Relaxed structures: R-3c Fe2O3(01-12) on P3221 SiO2(10-10)

1 cell of Fe2O3(01-12) on 1 of SiO2(10-10), with [2-1-10] along [1-210]; the film is strained by −0.3% and −2.4% in the plane and +2.3% along its normal. The learned potential PET-MAD placed the film on the substrate, for up to three pairs of terminations. DFT then relaxed up to 6 Å on each side of the interface, with the rest of the substrate held and the rest of the film rigid, and the same atoms of each slab alone.

The interface (24 Fe, 66 O and 15 Si atoms), relaxed in r2SCAN+rVV10:
105
Lattice="4.874 0 0 0 5.3827 0 0 0 56" pbc="T T F"
O 4.473 4.505 6.501
Si 4.843 3.753 7.752
O 4.135 2.419 8.294
O 1.075 4.196 8.848
O 2.128 1.178 9.438
Si 3.595 1.794 9.684
Si 1.16 5.38 9.96
O 4.555 0.599 10.191
O 3.562 2.972 10.786
O 1.696 4.76 11.343
Si 2.619 3.579 11.947
O 1.676 2.396 12.511
O 3.544 4.193 13.111
O 4.529 1.19 13.68
Si 1.132 1.794 13.906
Si 3.569 0 14.206
O 2.092 0.604 14.432
O 1.107 2.984 15
O 4.112 4.779 15.598
Si 0.173 3.588 16.166
O 4.112 2.398 16.735
O 1.107 4.193 17.332
O 2.092 1.19 17.901
Si 3.569 1.794 18.127
Si 1.132 0 18.427
O 4.529 0.604 18.653
O 3.544 2.984 19.221
O 1.675 4.779 19.819
Si 2.61 3.588 20.387
O 1.675 2.398 20.956
O 3.544 4.193 21.553
O 4.529 1.19 22.122
Si 1.132 1.794 22.348
Si 3.566 0.002 22.646
O 2.087 0.599 22.866
O 1.121 2.995 23.436
O 4.099 4.761 24.037
Si 0.1 3.514 24.571
O 4.031 2.257 24.958
O 0.9 4.011 25.882
O 2.051 0.96 26.065
Si 3.419 1.768 26.37
Si 1.062 5.314 26.805
O 4.467 0.666 27.053
O 3.217 2.997 27.35
O 1.476 5.038 28.359
O 0.76 2.431 28.956
Fe 2.427 3.277 28.997
Fe 4.868 0.749 29.211
O 3.861 4.538 29.849
O 3.327 1.783 29.931
Fe 4.87 3.087 30.674
Fe 2.514 0.292 30.819
O 0.772 1.005 31.095
O 1.691 3.831 31.068
O 3.243 0.179 32.543
O 4.16 2.872 32.474
Fe 2.459 3.634 32.84
Fe 0.068 0.976 32.852
O 1.547 2.154 33.641
O 0.973 4.85 33.661
Fe 2.469 0.662 34.459
Fe 0.052 3.353 34.461
O 4.146 1.516 34.814
O 3.25 4.208 34.815
O 1.708 0.521 36.229
O 0.813 3.213 36.23
Fe 0.032 1.374 36.583
Fe 2.489 4.066 36.584
O 3.408 2.559 37.392
O 3.988 5.252 37.394
Fe 2.489 1.053 38.202
Fe 0.032 3.744 38.201
O 0.812 1.908 38.556
O 1.709 4.598 38.556
O 3.25 0.912 39.972
O 4.145 3.603 39.971
Fe 0.052 1.765 40.325
Fe 2.469 4.456 40.325
O 0.971 0.258 41.134
O 1.551 2.951 41.135
Fe 2.469 1.443 41.943
Fe 0.052 4.135 41.944
O 4.146 2.298 42.297
O 3.25 4.989 42.298
O 1.708 1.302 43.712
O 0.813 3.994 43.714
Fe 0.032 2.155 44.066
Fe 2.489 4.847 44.067
O 3.988 0.65 44.877
O 3.408 3.34 44.875
Fe 2.484 1.827 45.624
Fe 0.036 4.518 45.624
O 0.795 2.63 45.989
O 1.728 5.32 45.987
O 3.242 1.696 47.358
O 4.156 4.388 47.361
Fe 0.084 2.465 47.781
Fe 2.438 5.157 47.78
O 0.99 0.958 48.602
O 1.533 3.651 48.602
Fe 2.63 2.12 49.18
Fe 4.768 4.811 49.183
O 3.211 0.341 49.603
O 4.188 3.03 49.602

The strained slab of R-3c Fe2O3(01-12) alone (24 Fe and 36 O atoms), relaxed in r2SCAN+rVV10:
60
Lattice="4.874 0 0 0 5.3827 0 0 0 34.56" pbc="T T F"
O 0.833 2.359 6.844
O 1.741 5.051 6.844
Fe 0.245 0.629 7.275
Fe 2.329 3.32 7.275
O 3.434 1.799 7.891
O 4.014 4.49 7.891
Fe 2.598 0.294 8.72
Fe 4.85 2.986 8.72
O 0.845 1.008 9.138
O 1.729 3.699 9.138
O 3.268 0.133 10.512
O 4.181 2.824 10.512
Fe 0.087 0.911 10.879
Fe 2.487 3.602 10.879
O 1.574 2.107 11.675
O 1 4.798 11.675
Fe 2.495 0.607 12.462
Fe 0.079 3.298 12.463
O 4.173 1.461 12.816
O 3.276 4.153 12.817
O 1.735 0.465 14.232
O 0.84 3.157 14.233
Fe 0.059 1.319 14.585
Fe 2.516 4.011 14.586
O 3.434 2.503 15.394
O 4.015 5.196 15.396
Fe 2.516 0.997 16.205
Fe 0.059 3.688 16.203
O 0.839 1.852 16.559
O 1.736 4.543 16.558
O 3.277 0.856 17.974
O 4.172 3.547 17.973
Fe 0.079 1.71 18.327
Fe 2.496 4.4 18.327
O 0.997 0.202 19.136
O 1.578 2.896 19.137
Fe 2.495 1.388 19.945
Fe 0.079 4.079 19.946
O 4.173 2.242 20.299
O 3.276 4.934 20.3
O 1.735 1.246 21.715
O 0.84 3.938 21.716
Fe 0.059 2.1 22.069
Fe 2.516 4.792 22.069
O 4.015 0.595 22.879
O 3.434 3.284 22.877
Fe 2.511 1.771 23.627
Fe 0.063 4.463 23.626
O 0.822 2.574 23.991
O 1.755 5.265 23.99
O 3.269 1.641 25.36
O 4.183 4.333 25.363
Fe 0.111 2.409 25.783
Fe 2.465 5.102 25.782
O 1.017 0.903 26.604
O 1.56 3.595 26.604
Fe 2.657 2.065 27.183
Fe 4.795 4.756 27.185
O 3.237 0.286 27.605
O 4.215 2.974 27.604

The interface (24 Fe, 66 O and 15 Si atoms), relaxed in r2SCAN+rVV10:
105
Lattice="4.874 0 0 0 5.3827 0 0 0 56" pbc="T T F"
O 0.984 3.945 7.087
O 2.753 0.761 7.325
Si 1.468 5.165 7.876
Si 3.839 1.584 8.094
O 0.406 1.032 8.182
O 3.558 2.802 9.038
O 1.97 4.863 9.44
Si 2.636 3.586 10.136
O 1.626 2.469 10.71
O 3.572 4.16 11.322
O 4.532 1.18 11.845
Si 1.129 1.802 12.09
Si 3.569 0 12.391
O 2.092 0.604 12.617
O 1.107 2.984 13.185
O 4.112 4.779 13.783
Si 0.173 3.588 14.351
O 4.112 2.398 14.919
O 1.107 4.193 15.517
O 2.092 1.19 16.086
Si 3.569 1.794 16.312
Si 1.132 0 16.612
O 4.529 0.604 16.838
O 3.544 2.984 17.406
O 1.675 4.779 18.004
Si 2.61 3.588 18.572
O 1.675 2.398 19.14
O 3.544 4.193 19.738
O 4.529 1.19 20.307
Si 1.132 1.794 20.533
Si 3.569 0 20.833
O 2.092 0.604 21.059
O 1.107 2.984 21.627
O 4.112 4.777 22.224
Si 0.104 3.524 22.768
O 3.988 2.31 23.17
O 0.934 4.028 24.059
O 1.933 1.056 24.235
Si 3.384 1.698 24.53
Si 0.973 5.373 24.97
O 4.354 0.554 25.128
O 3.206 2.902 25.586
O 1.64 4.918 26.405
Si 2.147 3.358 26.704
O 0.878 2.421 26.858
O 2.981 3.568 28.1
O 3.819 0.873 28.282
Fe 4.662 2.558 28.407
Fe 2.202 0.083 28.609
O 0.686 4.184 29.251
O 1.241 1.507 29.394
Fe 4.611 0.272 30.106
Fe 2.132 3.015 30.18
O 3.829 2.256 30.494
O 2.89 4.903 30.48
O 0.446 0.434 31.898
O 1.378 3.138 31.922
Fe 4.549 2.349 32.238
Fe 2.14 5.052 32.27
O 3.061 1.155 33.051
O 3.637 3.846 33.055
Fe 2.141 2.65 33.86
Fe 4.558 5.341 33.859
O 0.465 1.795 34.214
O 1.361 4.487 34.213
O 3.797 0.1 35.629
O 2.902 2.791 35.63
Fe 4.578 1.938 35.983
Fe 2.121 4.629 35.983
O 1.203 0.752 36.793
O 0.623 3.445 36.791
Fe 2.121 2.259 37.6
Fe 4.578 4.951 37.602
O 3.798 1.405 37.955
O 2.902 4.096 37.956
O 1.36 2.401 39.37
O 0.465 5.092 39.371
Fe 4.558 1.547 39.724
Fe 2.141 4.238 39.725
O 3.06 0.363 40.533
O 3.64 3.052 40.534
Fe 2.141 1.869 41.343
Fe 4.558 4.56 41.342
O 0.465 1.014 41.697
O 1.361 3.706 41.696
O 2.902 2.01 43.113
O 3.797 4.702 43.112
Fe 4.578 1.156 43.466
Fe 2.121 3.848 43.466
O 0.623 2.664 44.275
O 1.203 5.353 44.276
Fe 2.125 1.485 45.023
Fe 4.574 4.177 45.024
O 3.817 0.683 45.387
O 2.884 3.374 45.389
O 1.371 1.615 46.76
O 0.458 4.307 46.757
Fe 4.527 0.846 47.179
Fe 2.173 3.539 47.18
O 3.622 2.353 48.002
O 3.079 5.045 48.001
Fe 1.983 1.192 48.582
Fe 4.719 3.883 48.58
O 0.426 0.279 49.003
O 1.403 2.974 49.001
